Relaxed surfaces of Zr3N4 (Fd-3m)

Miller indices refer to the conventional cell with roughly a = 9.1 Å. A slab's termination, or an adsorbate's site, needn't be the most stable one. Unless it was free, the lattice is the bulk crystal's, which may come from another functional.

A (100) slab (48 N and 36 Zr atoms), relaxed in r2SCAN with the first 30 atoms held:
84
Lattice="6.4616 0 0 0 12.9231 0 0 0 28.707" pbc="T T F"
Zr 3.231 4.846 12.069
Zr 3.231 11.308 12.069
N 1.513 1.615 13.139
N 4.949 1.615 13.139
N 1.513 8.077 13.139
N 4.949 8.077 13.139
Zr 0 0 13.211
Zr 0 3.231 13.211
Zr 0 6.462 13.211
Zr 0 9.692 13.211
N 1.513 4.846 13.284
N 4.949 4.846 13.284
N 1.513 11.308 13.284
N 4.949 11.308 13.284
Zr 3.231 1.615 14.354
Zr 3.231 8.077 14.354
N 0 3.333 15.423
N 0 6.359 15.423
N 0 9.795 15.423
N 0 12.821 15.423
Zr 1.615 4.846 15.496
Zr 4.846 4.846 15.496
Zr 1.615 11.308 15.496
Zr 4.846 11.308 15.496
N 3.231 3.333 15.568
N 3.231 6.359 15.568
N 3.231 9.795 15.568
N 3.231 12.821 15.568
Zr 0 1.615 16.638
Zr 0 8.077 16.638
N 1.807 4.846 8.608
N 4.655 4.846 8.608
N 1.577 11.308 8.571
N 4.885 11.308 8.571
Zr 3.231 3.294 8.719
Zr 3.231 6.398 8.719
N 1.72 1.419 8.797
N 4.742 1.419 8.797
N 1.72 8.273 8.797
N 4.742 8.273 8.797
Zr 3.231 9.768 8.835
Zr 3.231 12.848 8.835
Zr 0 9.706 8.859
Zr 0 12.91 8.859
Zr 0 4.846 9.673
N 3.231 3.174 10.794
N 3.231 6.518 10.794
N 3.231 0.106 10.912
N 0 0.251 10.902
Zr 1.61 1.686 10.942
Zr 4.852 1.686 10.942
Zr 1.61 8.006 10.942
Zr 4.852 8.006 10.942
N 0 9.441 10.902
N 3.231 9.587 10.912
N 0 3.195 11.019
N 0 6.497 11.019
Zr 3.231 0.059 17.657
N 1.713 4.846 17.743
N 4.749 4.846 17.743
Zr 3.231 9.634 17.657
N 1.79 11.308 17.738
N 4.671 11.308 17.738
N 1.695 1.607 17.853
N 4.767 1.607 17.853
Zr 3.231 3.283 17.885
Zr 3.231 6.409 17.885
N 1.695 8.085 17.853
N 4.767 8.085 17.853
Zr 0 4.846 19.039
Zr 1.556 11.308 19.783
Zr 4.905 11.308 19.783
Zr 1.557 1.64 19.938
Zr 4.905 1.64 19.938
N 3.231 2.828 19.93
N 3.231 6.865 19.93
Zr 1.557 8.052 19.938
Zr 4.905 8.052 19.938
N 3.231 9.802 19.916
N 3.231 12.813 19.916
N 0 3.027 20.061
N 0 6.665 20.061
N 0 9.768 20.152
N 0 12.847 20.152

A (100) slab (48 N and 36 Zr atoms), relaxed in r2SCAN with the first 28 atoms held:
84
Lattice="6.4616 0 0 0 12.9231 0 0 0 27.6373" pbc="T T F"
Zr 4.846 1.615 12.142
N 3.333 3.231 12.069
N 6.359 3.231 12.069
Zr 4.846 4.846 12.142
Zr 4.846 8.077 12.142
N 3.333 9.692 12.069
N 6.359 9.692 12.069
Zr 4.846 11.308 12.142
N 3.333 0 12.214
N 6.359 0 12.214
N 3.333 6.462 12.214
N 6.359 6.462 12.214
Zr 1.615 3.231 13.284
Zr 1.615 9.692 13.284
Zr 0 0 14.426
Zr 3.231 0 14.426
N 4.846 1.513 14.354
N 4.846 4.949 14.354
Zr 0 6.462 14.426
Zr 3.231 6.462 14.426
N 4.846 7.974 14.354
N 4.846 11.41 14.354
N 1.615 1.513 14.499
N 1.615 4.949 14.499
N 1.615 7.974 14.499
N 1.615 11.41 14.499
Zr 4.846 3.231 15.568
Zr 4.846 9.692 15.568
N 0.144 0 7.592
N 3.089 0 7.596
N 0.142 6.462 7.596
N 3.087 6.462 7.592
Zr 1.616 1.553 7.674
N 0.293 3.23 7.719
N 2.938 3.231 7.719
Zr 1.615 4.908 7.674
Zr 1.615 8.015 7.674
N 0.293 9.693 7.719
N 2.938 9.692 7.719
Zr 1.616 11.37 7.674
Zr 4.848 0 8.651
Zr 4.844 6.462 8.651
N 1.616 1.715 9.817
Zr 3.258 3.232 9.766
Zr 6.435 3.23 9.766
N 1.615 4.746 9.817
N 1.615 8.177 9.817
Zr 3.258 9.691 9.766
Zr 6.435 9.693 9.766
N 1.616 11.208 9.817
N 4.848 1.704 9.985
N 4.844 4.757 9.985
N 4.844 8.166 9.985
N 4.848 11.219 9.985
Zr 1.625 0 10.947
Zr 1.606 6.462 10.947
N 2.955 0 16.606
Zr 1.586 1.638 16.636
Zr 1.645 4.823 16.636
N 0.276 6.462 16.606
Zr 1.645 8.1 16.636
Zr 1.586 11.285 16.636
N 3.149 3.166 16.841
N 0.082 3.295 16.841
N 0.082 9.628 16.841
N 3.149 9.757 16.841
N 0.062 0 17.033
N 3.168 6.462 17.033
Zr 4.5 0 17.915
Zr 5.192 6.462 17.915
Zr 3.291 3.114 18.898
Zr 6.402 3.348 18.898
Zr 6.402 9.576 18.898
Zr 3.291 9.809 18.898
N 1.575 1.753 18.986
N 1.656 4.709 18.986
N 1.656 8.214 18.986
N 1.575 11.17 18.986
N 4.97 1.677 19.108
N 4.722 4.784 19.108
N 4.722 8.139 19.108
N 4.97 11.246 19.108
Zr 0.512 0 19.164
Zr 2.719 6.462 19.164
